Relaxed crystal structures

Ag2IF·H2O (P21), relaxed in r2SCAN+D4:
{"group": "P2_1", "cell": {"a": 4.681, "b": 7.835, "c": 6.107, "beta": 97.26}, "sites": [["Ag", "2a", 0.0062, 0, 0.2858], ["Ag", "2a", 0.0995, 0.6302, 0.3], ["O", "2a", 0.2357, 0.9832, 0.9738], ["H", "2a", 0.282, 0.8607, 0.9569], ["H", "2a", 0.4194, 1.049, 0.9949], ["I", "2a", 0.3344, 0.2968, 0.48], ["F", "2a", 0.308, 0.6599, -0.0262]]}

AgIO4 (I41/a), relaxed in r2SCAN+D4:
{"group": "I4_1/a", "origin": 2, "cell": {"a": 5.335, "c": 11.784}, "sites": [["I", "4a", 0, 0.25, 0.125], ["Ag", "4b", 0, 0.25, 0.625], ["O", "16f", 0.1508, 0.0117, 0.2077]]}

AgIF4 (I4/mcm), relaxed in r2SCAN+D4:
{"group": "I4/mcm", "cell": {"a": 6.026, "c": 10.789}, "sites": [["Ag", "4a", 0, 0, 0.25], ["I", "4d", 0, 0.5, 0], ["F", "16l", 0.1658, 0.6658, 0.1375]]}

AgICl4 (I4/mcm), relaxed in r2SCAN+D4:
{"group": "I4/mcm", "cell": {"a": 6.94, "c": 13.018}, "sites": [["Ag", "4a", 0, 0, 0.25], ["I", "4d", 0, 0.5, 0], ["Cl", "16l", 0.1789, 0.6789, 0.1395]]}

AgICl4 (Ibam), relaxed in r2SCAN+D4:
{"group": "Ibam", "cell": {"a": 6.347, "b": 7.916, "c": 13.046}, "sites": [["Ag", "4a", 0, 0, 0.25], ["I", "4d", 0.5, 0, 0], ["Cl", "16k", 0.2128, 0.3516, 0.1371]]}

AgICl2 (C2/m), relaxed in r2SCAN+D4:
{"group": "C2/m", "cell": {"a": 7.17, "b": 4.111, "c": 7.508, "beta": 92.95}, "sites": [["Ag", "2a", 0, 0, 0], ["I", "2d", 0.5, 0, 0.5], ["Cl", "4i", 0.343, 0, 0.1822]]}

AgICl2 (Ibam), relaxed in r2SCAN+D4:
{"group": "Ibam", "cell": {"a": 10.51, "b": 6.042, "c": 7.835}, "sites": [["Ag", "4a", 0, 0, 0.25], ["I", "4d", 0, 0.5, 0], ["Cl", "8j", 0.1463, 0.157, 0]]}

Ag3ICl4 (C2/m), relaxed in r2SCAN+D4:
{"group": "C2/m", "cell": {"a": 6.983, "b": 4.033, "c": 13.778, "beta": 98.35}, "sites": [["Ag", "2a", 0, 0, 0], ["Ag", "4i", 0.3956, 0, 0.2222], ["I", "2c", 0, 0, 0.5], ["Cl", "4i", 0.6988, 0, 0.1101], ["Cl", "4i", 0.0917, 0, 0.3246]]}

AgIF2 (R-3m), relaxed in r2SCAN+D4:
{"group": "R-3m", "cell": {"a": 4.145, "c": 17.168}, "sites": [["I", "3a", 0, 0, 0], ["Ag", "3b", 0, 0, 0.5], ["F", "6c", 0, 0, 0.1239]]}

Ag3IBr2Cl2 (C2/m), relaxed in r2SCAN+D4:
{"group": "C2/m", "cell": {"a": 7.096, "b": 4.092, "c": 14.25, "beta": 97.99}, "sites": [["Ag", "2a", 0, 0, 0], ["Ag", "4i", 0.3989, 0, 0.2338], ["I", "2c", 0, 0, 0.5], ["Br", "4i", 0.7005, 0, 0.1164], ["Cl", "4i", 0.0931, 0, 0.3306]]}

Ag4ICl5 (C2/m), relaxed in r2SCAN+D4:
{"group": "C2/m", "cell": {"a": 6.94, "b": 4.015, "c": 16.749, "beta": 91.1}, "sites": [["Cl", "2a", 0, 0, 0], ["Ag", "4i", 0.3366, 0, 0.0905], ["Cl", "4i", 0.6731, 0, 0.1809], ["Ag", "4i", 0.0132, 0, 0.2729], ["Cl", "4i", 0.351, 0, 0.3571], ["I", "2d", 0.5, 0, 0.5]]}

Ag4ICl5 (C2/m), relaxed in r2SCAN:
{"group": "C2/m", "cell": {"a": 6.991, "b": 4.041, "c": 16.847, "beta": 91.48}, "sites": [["Cl", "2a", 0, 0, 0], ["Ag", "4i", 0.3381, 0, 0.0904], ["Cl", "4i", 0.6761, 0, 0.1807], ["Ag", "4i", 0.0173, 0, 0.2726], ["Cl", "4i", 0.3567, 0, 0.3564], ["I", "2d", 0.5, 0, 0.5]]}
